Relaxed structures from a DFT study of C at the Σ11 (332)[1-10] symmetric tilt grain boundary in bcc Mo

They can include metastable forms and reference structures, such as a clean host or a free molecule. Learned potentials proposed many of the starting structures, and made any amorphous part.

A slab (CMo151), relaxed in r2SCAN with the first 24 atoms held:
152
Lattice="8.9117 5.225 0 -8.9117 5.225 0 0 0 37.54" pbc="T T F"
Mo -0.002 0.821 16.909
Mo -4.458 6.046 16.909
Mo -0.002 6.046 16.909
Mo 4.454 6.046 16.909
Mo -2.23 2.281 17.808
Mo 2.226 2.281 17.808
Mo -2.23 7.506 17.808
Mo 2.226 7.506 17.808
Mo -4.458 3.699 18.123
Mo -0.002 3.699 18.123
Mo 4.454 3.699 18.123
Mo -0.002 8.924 18.123
Mo -0.002 1.111 19.419
Mo -4.458 6.336 19.419
Mo -0.002 6.336 19.419
Mo 4.454 6.336 19.419
Mo -6.686 4.928 19.713
Mo -2.23 4.928 19.713
Mo 2.226 4.928 19.713
Mo 6.682 4.928 19.713
Mo -4.458 3.476 20.641
Mo -0.002 3.476 20.641
Mo 4.454 3.476 20.641
Mo -0.002 8.701 20.641
Mo -4.458 4.199 6.487
Mo -0.002 4.199 6.486
Mo 4.454 4.199 6.487
Mo -0.002 9.424 6.487
Mo -6.687 5.54 7.046
Mo -2.231 5.54 7.046
Mo 2.225 5.54 7.046
Mo 6.681 5.54 7.046
Mo -0.002 1.807 7.62
Mo -4.458 7.032 7.62
Mo -0.002 7.032 7.62
Mo 4.454 7.032 7.62
Mo -2.228 3.154 8.18
Mo 2.228 3.154 8.18
Mo -2.228 8.379 8.18
Mo 2.228 8.379 8.18
Mo -4.457 4.621 8.909
Mo -0.001 4.621 8.909
Mo 4.455 4.621 8.909
Mo -0.001 9.846 8.909
Mo -6.685 6.01 9.569
Mo -2.229 6.01 9.569
Mo 2.227 6.01 9.569
Mo 6.682 6.01 9.569
Mo 0 2.244 10.251
Mo -4.456 7.469 10.251
Mo 0 7.468 10.251
Mo 4.455 7.469 10.251
Mo -2.231 3.654 10.927
Mo 2.225 3.654 10.927
Mo -2.231 8.879 10.927
Mo 2.225 8.879 10.927
Mo -4.457 5.084 11.63
Mo -0.001 5.084 11.63
Mo 4.455 5.084 11.63
Mo -0.001 10.309 11.63
Mo -6.686 6.516 12.287
Mo -2.231 6.516 12.287
Mo 2.225 6.516 12.287
Mo 6.681 6.515 12.287
Mo -4.459 2.72 12.956
Mo -0.003 2.72 12.956
Mo 4.453 2.72 12.956
Mo -0.003 7.944 12.956
Mo -6.686 4.138 13.64
Mo -2.23 4.139 13.64
Mo 2.226 4.139 13.64
Mo 6.682 4.138 13.64
Mo -0.003 0.335 14.276
Mo -4.459 5.56 14.276
Mo -0.003 5.56 14.276
Mo 4.453 5.56 14.276
Mo -2.23 1.766 14.979
Mo 2.225 1.765 14.979
Mo -2.23 6.99 14.979
Mo 2.226 6.99 14.979
Mo -4.459 3.173 15.62
Mo -0.003 3.174 15.619
Mo 4.453 3.174 15.62
Mo -0.003 8.399 15.62
Mo -6.687 4.621 16.31
Mo -2.231 4.621 16.31
Mo 2.225 4.621 16.31
Mo 6.681 4.621 16.311
Mo -2.231 2.045 21.228
Mo 2.226 2.046 21.229
Mo -2.23 7.27 21.226
Mo 2.226 7.27 21.227
Mo -0.003 0.598 21.922
Mo -4.46 5.823 21.92
Mo -0.003 5.823 21.92
Mo 4.454 5.823 21.921
Mo -6.687 4.416 22.559
Mo -2.231 4.416 22.564
Mo 2.225 4.415 22.56
Mo 6.683 4.415 22.555
Mo -4.459 2.985 23.264
Mo -0.005 2.984 23.263
Mo 4.46 2.985 23.267
Mo -0.009 8.21 23.265
Mo -2.232 1.558 23.902
Mo 2.227 1.564 23.902
Mo -2.231 6.787 23.899
Mo 2.227 6.789 23.898
Mo -0.005 0.144 24.584
Mo -4.46 5.369 24.582
Mo -0.004 5.365 24.584
Mo 4.461 5.363 24.581
Mo -6.685 3.941 25.249
Mo 2.223 3.935 25.246
Mo -2.232 3.938 25.255
Mo 6.68 3.937 25.274
Mo -0.011 2.5 25.912
Mo -4.45 7.739 25.908
Mo -0.009 7.739 25.897
Mo 4.458 7.734 25.913
Mo -6.7 6.297 26.614
Mo -2.235 6.312 26.621
Mo 2.249 6.292 26.596
Mo 6.677 6.29 26.617
Mo -4.452 4.893 27.293
Mo 0.001 4.876 27.277
Mo 4.453 4.886 27.301
Mo -0.009 10.1 27.308
Mo 2.205 3.425 27.968
Mo -2.232 3.457 27.975
Mo 2.232 8.673 27.958
Mo -2.206 8.622 28.105
Mo 0.103 7.217 28.508
Mo -0.023 2.024 28.634
Mo -4.492 7.278 28.57
Mo 4.463 7.282 28.631
Mo 6.654 5.848 29.31
Mo -6.703 5.815 29.367
Mo 2.276 5.785 29.367
Mo -2.25 5.932 29.409
Mo -4.48 4.502 29.935
Mo 0.01 4.473 29.917
Mo 4.427 4.467 29.907
Mo -0.088 9.627 29.937
C -1.415 7.866 29.979
Mo 2.216 2.939 30.485
Mo -2.228 3.04 30.495
Mo 2.195 8.165 30.464
Mo -4.33 6.912 30.916
Mo -0.073 1.618 31.039
Mo 0.021 6.846 31.006
Mo 4.468 6.883 31.051

A slab (CMo152), relaxed in r2SCAN with the first 24 atoms held:
153
Lattice="8.9117 5.225 0 -8.9117 5.225 0 0 0 37.54" pbc="T T F"
Mo -0.002 0.821 16.909
Mo -4.458 6.046 16.909
Mo -0.002 6.046 16.909
Mo 4.454 6.046 16.909
Mo -2.23 2.281 17.808
Mo 2.226 2.281 17.808
Mo -2.23 7.506 17.808
Mo 2.226 7.506 17.808
Mo -4.458 3.699 18.123
Mo -0.002 3.699 18.123
Mo 4.454 3.699 18.123
Mo -0.002 8.924 18.123
Mo -0.002 1.111 19.419
Mo -4.458 6.336 19.419
Mo -0.002 6.336 19.419
Mo 4.454 6.336 19.419
Mo -6.686 4.928 19.713
Mo -2.23 4.928 19.713
Mo 2.226 4.928 19.713
Mo 6.682 4.928 19.713
Mo -4.458 3.476 20.641
Mo -0.002 3.476 20.641
Mo 4.454 3.476 20.641
Mo -0.002 8.701 20.641
Mo -4.457 4.034 6.398
Mo 0.08 4.146 6.473
Mo 4.457 4.29 6.502
Mo -0.083 9.369 6.475
Mo -6.844 5.439 6.998
Mo -2.068 5.443 6.996
Mo 6.683 5.55 7.059
Mo 2.228 5.551 7.061
Mo -4.456 6.476 7.214
Mo 0.006 1.771 7.612
Mo -0.006 6.995 7.614
Mo 4.458 7.049 7.608
C 4.458 2.989 8.12
Mo -2.208 3.137 8.173
Mo 2.296 3.124 8.177
Mo -2.295 8.345 8.176
Mo 2.209 8.361 8.173
Mo -4.456 4.568 8.902
Mo 0.029 4.589 8.929
Mo -0.03 9.813 8.928
Mo 4.457 4.825 9.03
Mo -6.696 5.972 9.542
Mo -2.216 5.97 9.543
Mo 2.193 6.036 9.601
Mo 6.72 6.037 9.6
Mo -4.453 7.461 10.137
Mo 0.024 2.234 10.251
Mo -0.024 7.459 10.252
Mo 4.455 7.497 10.296
Mo -2.226 3.659 10.931
Mo 2.234 3.65 10.923
Mo -2.238 8.874 10.922
Mo 2.222 8.883 10.931
Mo -4.456 5.091 11.617
Mo -0.007 5.078 11.632
Mo 0.006 10.303 11.632
Mo 4.456 5.092 11.656
Mo -6.673 6.518 12.268
Mo -2.243 6.517 12.269
Mo 2.215 6.517 12.3
Mo 6.693 6.518 12.299
Mo 4.454 2.714 12.949
Mo -4.459 2.723 12.966
Mo 0.007 2.72 12.955
Mo -0.011 7.944 12.954
Mo -6.684 4.14 13.639
Mo -2.233 4.14 13.639
Mo 2.229 4.138 13.641
Mo 6.681 4.138 13.641
Mo 0.003 0.334 14.276
Mo -4.459 5.564 14.271
Mo -0.009 5.56 14.277
Mo 4.454 5.559 14.285
Mo -2.227 1.768 14.981
Mo 2.228 1.764 14.977
Mo -2.233 6.99 14.976
Mo 2.223 6.992 14.981
Mo -4.459 3.175 15.624
Mo -0.002 3.174 15.62
Mo 4.453 3.173 15.624
Mo -0.003 8.4 15.62
Mo -6.687 4.622 16.311
Mo -2.231 4.623 16.312
Mo 2.226 4.619 16.311
Mo 6.681 4.619 16.313
Mo -2.231 2.046 21.228
Mo 2.225 2.046 21.228
Mo -2.231 7.271 21.227
Mo 2.225 7.271 21.228
Mo -0.003 0.598 21.92
Mo -4.459 5.824 21.92
Mo -0.003 5.823 21.92
Mo 4.453 5.824 21.92
Mo -6.686 4.416 22.561
Mo -2.23 4.416 22.561
Mo 2.225 4.416 22.561
Mo 6.681 4.416 22.561
Mo -4.459 2.986 23.265
Mo -0.003 2.986 23.265
Mo 4.453 2.986 23.265
Mo -0.003 8.211 23.265
Mo -2.23 1.564 23.898
Mo 2.226 1.564 23.898
Mo -2.23 6.789 23.898
Mo 2.226 6.789 23.898
Mo -0.003 0.145 24.584
Mo -4.459 5.37 24.583
Mo -0.003 5.37 24.584
Mo 4.453 5.37 24.584
Mo -6.687 3.941 25.253
Mo -2.231 3.941 25.253
Mo 2.225 3.941 25.253
Mo 6.681 3.941 25.253
Mo -0.001 2.509 25.91
Mo -4.457 7.734 25.91
Mo -0.002 7.734 25.91
Mo 4.454 7.734 25.91
Mo -6.687 6.304 26.612
Mo -2.231 6.304 26.612
Mo 2.225 6.304 26.612
Mo 6.681 6.304 26.612
Mo -4.457 4.894 27.289
Mo -0.001 4.894 27.288
Mo 4.455 4.894 27.288
Mo -0.001 10.119 27.288
Mo -2.23 3.435 27.971
Mo 2.226 3.435 27.971
Mo -2.23 8.66 27.971
Mo 2.226 8.66 27.971
Mo -0.001 2.047 28.63
Mo -4.457 7.272 28.63
Mo -0.001 7.272 28.63
Mo 4.455 7.272 28.63
Mo -6.684 5.805 29.359
Mo -2.228 5.804 29.359
Mo 2.227 5.804 29.359
Mo 6.683 5.805 29.359
Mo -4.458 4.458 29.92
Mo -0.002 4.458 29.92
Mo 4.453 4.458 29.92
Mo -0.002 9.682 29.92
Mo -2.231 2.965 30.493
Mo 2.225 2.965 30.493
Mo -2.231 8.19 30.493
Mo 2.225 8.19 30.493
Mo -0.003 1.624 31.053
Mo -4.459 6.849 31.053
Mo -0.003 6.849 31.053
Mo 4.453 6.849 31.053
